Relaxed crystal structures

GaAl2P3 (Cc), relaxed in B3LYP:
{"group": "Cc", "cell": {"a": 6.763, "b": 11.713, "c": 6.763, "beta": 109.44}, "sites": [["Ga", "4a", 0, 0.0834, 0], ["Al", "4a", 0.0002, 0.2501, 0.5], ["Al", "4a", 0.4996, 0.0833, 0.5], ["P", "4a", 0.3739, 0.4159, 0.1238], ["P", "4a", 0.3745, 0.2492, 0.6257], ["P", "4a", 0.3765, 0.0833, 0.1257]]}

ScGa3Al8P12 (P1), relaxed in B3LYP:
{"group": "P1", "cell": {"a": 8.796, "b": 6.809, "c": 8.796, "alpha": 82.57, "beta": 84.27, "gamma": 82.57}, "sites": [["Sc", "1a", 0.9159, -0.0017, 0.0831], ["Ga", "1a", 0.8325, 0.2513, 0.6617], ["Ga", "1a", 0.4165, 0.4995, 0.5833], ["Ga", "1a", 0.3371, 0.7471, 0.1675], ["Al", "1a", 0.4952, 0.2511, -0.0004], ["Al", "1a", 0.2525, 1, 0.7469], ["Al", "1a", 0.1689, 0.2507, 0.3356], ["Al", "1a", 0.5804, 0.0005, 0.419], ["Al", "1a", 1.0014, 0.7478, 0.5032], ["Al", "1a", 0.7473, 0.4983, 0.2507], ["Al", "1a", 0.6643, 0.747, 0.8307], ["Al", "1a", 0.0843, 0.4986, 0.9136], ["P", "1a", 0.5233, 0.6882, 0.3555], ["P", "1a", 0.1137, 0.9344, 0.2818], ["P", "1a", 0.9379, 0.4394, 0.4336], ["P", "1a", 0.6728, 0.1947, 0.1933], ["P", "1a", 0.3549, 0.1877, 0.5214], ["P", "1a", 0.2676, 0.4368, 0.1037], ["P", "1a", 0.0276, 0.1939, 0.8408], ["P", "1a", 0.6026, 0.4356, 0.7708], ["P", "1a", 0.4377, 0.9373, 0.936], ["P", "1a", 0.1879, 0.6887, 0.689], ["P", "1a", 0.8495, 0.6686, 0.0159], ["P", "1a", 0.7703, 0.935, 0.6032]]}

YGa3Al8P12 (P1), relaxed in B3LYP:
{"group": "P1", "cell": {"a": 8.849, "b": 6.84, "c": 8.849, "alpha": 82.53, "beta": 84.31, "gamma": 82.54}, "sites": [["Y", "1a", 0.9153, -0.0024, 0.0829], ["Ga", "1a", 0.8322, 0.2522, 0.6583], ["Ga", "1a", 0.4166, 0.4989, 0.5837], ["Ga", "1a", 0.3392, 0.7456, 0.1687], ["Al", "1a", 0.4915, 0.2522, -0.0005], ["Al", "1a", 0.2545, 1, 0.7447], ["Al", "1a", 0.1706, 0.2511, 0.3375], ["Al", "1a", 0.578, 0.0005, 0.4209], ["Al", "1a", 1.0026, 0.7462, 0.5057], ["Al", "1a", 0.7449, 0.497, 0.2513], ["Al", "1a", 0.6625, 0.7442, 0.8291], ["Al", "1a", 0.0849, 0.4972, 0.9114], ["P", "1a", 0.5242, 0.6883, 0.3567], ["P", "1a", 0.1221, 0.9315, 0.2907], ["P", "1a", 0.9378, 0.4401, 0.4313], ["P", "1a", 0.6604, 0.2008, 0.1982], ["P", "1a", 0.3558, 0.1888, 0.5224], ["P", "1a", 0.2651, 0.4374, 0.1037], ["P", "1a", 0.0326, 0.1996, 0.829], ["P", "1a", 0.6016, 0.4336, 0.7701], ["P", "1a", 0.4375, 0.9365, 0.9361], ["P", "1a", 0.189, 0.6888, 0.6902], ["P", "1a", 0.8458, 0.6521, 0.0123], ["P", "1a", 0.7703, 0.934, 0.6029]]}

Ga3Al8BiP12 (P1), relaxed in B3LYP:
{"group": "P1", "cell": {"a": 8.863, "b": 6.858, "c": 8.861, "alpha": 82.47, "beta": 84.2, "gamma": 82.5}, "sites": [["Bi", "1a", 0.9148, -0.0031, 0.083], ["Ga", "1a", 0.8312, 0.2538, 0.6578], ["Ga", "1a", 0.4165, 0.4998, 0.5836], ["Ga", "1a", 0.3402, 0.7467, 0.1685], ["Al", "1a", 0.4908, 0.2539, -0.0014], ["Al", "1a", 0.2548, 0.9998, 0.7444], ["Al", "1a", 0.171, 0.2541, 0.3376], ["Al", "1a", 0.5774, 0.0009, 0.4217], ["Al", "1a", 1.0022, 0.7469, 0.5063], ["Al", "1a", 0.745, 0.4987, 0.252], ["Al", "1a", 0.6613, 0.7458, 0.8279], ["Al", "1a", 0.0852, 0.499, 0.9118], ["P", "1a", 0.5244, 0.6896, 0.357], ["P", "1a", 0.1279, 0.9319, 0.296], ["P", "1a", 0.9378, 0.4419, 0.4309], ["P", "1a", 0.654, 0.2073, 0.2009], ["P", "1a", 0.3555, 0.1906, 0.5226], ["P", "1a", 0.2648, 0.4396, 0.1037], ["P", "1a", 0.0345, 0.2051, 0.8238], ["P", "1a", 0.6011, 0.4351, 0.7696], ["P", "1a", 0.4372, 0.9382, 0.936], ["P", "1a", 0.1888, 0.6897, 0.6902], ["P", "1a", 0.8428, 0.6424, 0.0093], ["P", "1a", 0.7702, 0.9357, 0.6027]]}

Ga3Al8BP12 (P1), relaxed in B3LYP:
{"group": "P1", "cell": {"a": 8.609, "b": 6.66, "c": 8.608, "alpha": 82.53, "beta": 84.29, "gamma": 82.54}, "sites": [["B", "1a", 0.9181, 0.0035, 0.0842], ["Ga", "1a", 0.8349, 0.2473, 0.677], ["Ga", "1a", 0.4162, 0.5006, 0.5827], ["Ga", "1a", 0.3256, 0.7561, 0.1642], ["Al", "1a", 0.51, 0.2474, 0.0013], ["Al", "1a", 0.2444, 0.9998, 0.7556], ["Al", "1a", 0.1623, 0.2486, 0.3289], ["Al", "1a", 0.5892, 0.0005, 0.4108], ["Al", "1a", 0.9973, 0.7555, 0.4928], ["Al", "1a", 0.7568, 0.5025, 0.2465], ["Al", "1a", 0.6728, 0.757, 0.8392], ["Al", "1a", 0.0801, 0.503, 0.9234], ["P", "1a", 0.5204, 0.6869, 0.35], ["P", "1a", 0.082, 0.9474, 0.2502], ["P", "1a", 0.9379, 0.4366, 0.4423], ["P", "1a", 0.7168, 0.173, 0.1754], ["P", "1a", 0.352, 0.1821, 0.5185], ["P", "1a", 0.2764, 0.4348, 0.1038], ["P", "1a", 0.0102, 0.1727, 0.8839], ["P", "1a", 0.6062, 0.4441, 0.7741], ["P", "1a", 0.4387, 0.9408, 0.9362], ["P", "1a", 0.1827, 0.6871, 0.6861], ["P", "1a", 0.8639, 0.7256, 0.0302], ["P", "1a", 0.7704, 0.9388, 0.6047]]}

InGa3Al8P12 (P1), relaxed in B3LYP:
{"group": "P1", "cell": {"a": 8.787, "b": 6.806, "c": 8.788, "alpha": 82.6, "beta": 84.27, "gamma": 82.59}, "sites": [["In", "1a", 0.9158, -0.001, 0.083], ["Ga", "1a", 0.8326, 0.2515, 0.6622], ["Ga", "1a", 0.4166, 0.4998, 0.5835], ["Ga", "1a", 0.3364, 0.748, 0.1675], ["Al", "1a", 0.4955, 0.2513, -0.0006], ["Al", "1a", 0.2522, 0.9999, 0.7472], ["Al", "1a", 0.1685, 0.2516, 0.335], ["Al", "1a", 0.5806, 0.0005, 0.419], ["Al", "1a", 1.0009, 0.748, 0.5029], ["Al", "1a", 0.7474, 0.499, 0.2509], ["Al", "1a", 0.6642, 0.748, 0.8308], ["Al", "1a", 0.0842, 0.4997, 0.9141], ["P", "1a", 0.523, 0.6885, 0.3555], ["P", "1a", 0.1138, 0.9346, 0.282], ["P", "1a", 0.9378, 0.4395, 0.4336], ["P", "1a", 0.6724, 0.1957, 0.1934], ["P", "1a", 0.3545, 0.188, 0.5213], ["P", "1a", 0.2678, 0.4373, 0.1036], ["P", "1a", 0.0275, 0.1951, 0.8405], ["P", "1a", 0.6029, 0.436, 0.7711], ["P", "1a", 0.4375, 0.9378, 0.9362], ["P", "1a", 0.1876, 0.6889, 0.6888], ["P", "1a", 0.8492, 0.6685, 0.016], ["P", "1a", 0.7704, 0.9356, 0.6033]]}

LuGa3Al8P12 (P1), relaxed in B3LYP:
{"group": "P1", "cell": {"a": 8.832, "b": 6.831, "c": 8.832, "alpha": 82.55, "beta": 84.29, "gamma": 82.56}, "sites": [["Lu", "1a", 0.9154, -0.0024, 0.0831], ["Ga", "1a", 0.8322, 0.2519, 0.6594], ["Ga", "1a", 0.4165, 0.4991, 0.5835], ["Ga", "1a", 0.3386, 0.746, 0.1683], ["Al", "1a", 0.4926, 0.2518, -0.0005], ["Al", "1a", 0.2538, 1, 0.7454], ["Al", "1a", 0.17, 0.2509, 0.3369], ["Al", "1a", 0.5787, 0.0005, 0.4203], ["Al", "1a", 1.0021, 0.7466, 0.505], ["Al", "1a", 0.7456, 0.4974, 0.2512], ["Al", "1a", 0.663, 0.7451, 0.8296], ["Al", "1a", 0.0847, 0.4977, 0.9121], ["P", "1a", 0.5238, 0.6883, 0.3564], ["P", "1a", 0.1193, 0.9323, 0.2878], ["P", "1a", 0.9378, 0.4398, 0.4321], ["P", "1a", 0.6644, 0.1988, 0.1965], ["P", "1a", 0.3554, 0.1885, 0.5221], ["P", "1a", 0.2659, 0.4372, 0.1037], ["P", "1a", 0.0308, 0.1977, 0.8329], ["P", "1a", 0.6019, 0.4343, 0.7703], ["P", "1a", 0.4375, 0.9368, 0.936], ["P", "1a", 0.1886, 0.6887, 0.6898], ["P", "1a", 0.847, 0.6575, 0.0134], ["P", "1a", 0.7702, 0.9343, 0.603]]}
